Relaxed surfaces of Tb2CuGe3 (Fmmm)

Miller indices refer to the conventional cell with roughly a = 8.1 Å, b = 8.3 Å, c = 14.4 Å. A slab's termination, or an adsorbate's site, needn't be the most stable one. Unless it was free, the lattice is the bulk crystal's, which may come from another functional.

A (100) slab (6 Cu, 18 Ge and 12 Tb atoms), relaxed in RPBE with the first 16 atoms held:
36
Lattice="8.3752 0 0 -4.175 7.2604 0 0 0 25.727" pbc="T T F"
Tb 0 0 6.585
Tb 4.188 0 6.619
Tb -2.087 3.63 6.619
Tb 2.1 3.63 6.694
Cu 6.283 1.21 8.424
Cu -2.083 6.05 8.424
Ge 2.088 1.126 8.557
Ge -0.065 2.371 8.557
Ge 4.254 2.384 8.614
Ge -0.054 4.876 8.614
Ge 4.265 4.89 8.557
Ge 2.113 6.135 8.557
Tb 4.188 0 10.619
Tb -2.087 3.63 10.619
Tb 2.1 3.63 10.552
Tb 0 0 10.685
Cu 4.195 2.418 12.636
Cu 0.005 4.842 12.636
Ge 6.23 1.241 12.705
Ge 2.164 1.262 12.716
Ge 0.016 2.505 12.716
Ge 4.185 4.755 12.716
Ge -2.029 6.019 12.705
Ge 2.036 5.998 12.716
Tb 0 0 14.746
Tb 4.188 0 14.819
Tb -2.087 3.63 14.819
Tb 2.1 3.63 14.774
Cu 6.281 1.212 16.702
Ge 4.194 2.419 16.706
Ge 0.006 4.842 16.706
Cu -2.081 6.049 16.702
Ge 2.083 1.181 16.856
Ge -0.015 2.394 16.856
Ge 4.215 4.866 16.856
Ge 2.117 6.08 16.856

A (100) slab with H added as an adsorbate (6 Cu, 18 Ge, 1 H and 12 Tb atoms), relaxed in RPBE with the first 20 atoms held:
37
Lattice="8.3752 0 0 -4.175 7.2604 0 0 0 25.727" pbc="T T F"
Ge 2.083 1.181 6.396
Ge -0.014 2.394 6.396
Ge 4.214 4.866 6.396
Ge 2.117 6.079 6.396
Cu 6.283 1.21 6.549
Ge 4.196 2.418 6.54
Ge 0.004 4.843 6.54
Cu -2.083 6.05 6.549
Tb 4.188 0 8.425
Tb -2.087 3.63 8.425
Tb 0 0 8.514
Tb 2.1 3.63 8.472
Ge 6.232 1.24 10.552
Ge 2.169 1.271 10.552
Cu 4.196 2.418 10.552
Ge 0.021 2.514 10.552
Ge 4.179 4.746 10.552
Cu 0.004 4.843 10.552
Ge -2.031 6.02 10.552
Ge 2.031 5.989 10.552
Tb 4.156 0.015 12.638
Tb 6.258 3.65 12.638
Tb -4.166 7.256 12.632
Tb 2.139 3.607 12.716
Ge 0.014 4.837 14.52
Cu -2.113 6.068 14.59
Ge 2.109 1.261 14.778
Ge -0.478 2.145 14.763
Ge 4.669 2.144 14.756
Ge 4.157 4.805 14.775
Ge 2.104 6.609 14.76
Tb 1.897 3.749 16.456
Cu 6.223 1.242 16.623
Tb -1.945 3.981 16.743
Tb -0.218 6.951 16.744
Tb -3.927 7.117 16.763
H 0.108 4.772 17.608

A (100) slab with H added as an adsorbate (6 Cu, 18 Ge, 1 H and 12 Tb atoms), relaxed in RPBE with the first 20 atoms held:
37
Lattice="8.3752 0 0 -4.175 7.2604 0 0 0 25.727" pbc="T T F"
Ge 2.083 1.181 6.396
Ge -0.014 2.394 6.396
Ge 4.214 4.866 6.396
Ge 2.117 6.079 6.396
Cu 6.283 1.21 6.549
Ge 4.196 2.418 6.54
Ge 0.004 4.843 6.54
Cu -2.083 6.05 6.549
Tb 4.188 0 8.425
Tb -2.087 3.63 8.425
Tb 0 0 8.514
Tb 2.1 3.63 8.472
Ge 6.232 1.24 10.552
Ge 2.169 1.271 10.552
Cu 4.196 2.418 10.552
Ge 0.021 2.514 10.552
Ge 4.179 4.746 10.552
Cu 0.004 4.843 10.552
Ge -2.031 6.02 10.552
Ge 2.031 5.989 10.552
Tb 4.221 0.025 12.622
Tb 8.358 0.011 12.567
Tb 6.282 3.589 12.621
Tb 2.093 3.635 12.732
Cu 6.356 1.169 14.515
Ge 4.197 4.907 14.549
Ge 2.039 1.177 14.551
Ge -0.07 4.883 14.561
Cu -2.116 6.07 14.566
Ge 4.31 2.352 14.749
Ge -0.133 2.416 15.186
Ge 2.037 6.171 15.179
Tb 2.264 3.538 16.62
Tb -2.261 3.952 16.646
Tb -0.353 7.25 16.647
Tb -3.889 7.09 16.707
H -2.06 6.038 17.629

A (100) slab (6 Cu, 18 Ge and 12 Tb atoms), relaxed in RPBE with the first 20 atoms held:
36
Lattice="8.3752 0 0 -4.175 7.2604 0 0 0 25.727" pbc="T T F"
Ge 2.083 1.181 6.396
Ge -0.014 2.394 6.396
Ge 4.214 4.866 6.396
Ge 2.117 6.079 6.396
Cu 6.283 1.21 6.549
Ge 4.196 2.418 6.54
Ge 0.004 4.843 6.54
Cu -2.083 6.05 6.549
Tb 4.188 0 8.425
Tb -2.087 3.63 8.425
Tb 0 0 8.514
Tb 2.1 3.63 8.472
Ge 6.232 1.24 10.552
Ge 2.169 1.271 10.552
Cu 4.196 2.418 10.552
Ge 0.021 2.514 10.552
Ge 4.179 4.746 10.552
Cu 0.004 4.843 10.552
Ge -2.031 6.02 10.552
Ge 2.031 5.989 10.552
Tb -4.17 7.257 12.607
Tb 2.105 3.627 12.732
Tb -2.09 3.665 12.657
Tb -0.019 7.246 12.657
Cu -2.103 6.061 14.587
Ge 2.071 1.247 14.727
Ge -0.479 2.141 14.743
Ge 4.64 2.161 14.737
Ge 0.033 4.826 14.702
Ge 4.152 4.843 14.728
Ge 2.106 6.608 14.743
Tb 2.095 3.633 16.489
Cu 6.257 1.225 16.563
Tb -2.092 3.955 16.749
Tb -0.271 7.103 16.749
Tb -3.925 7.116 16.789
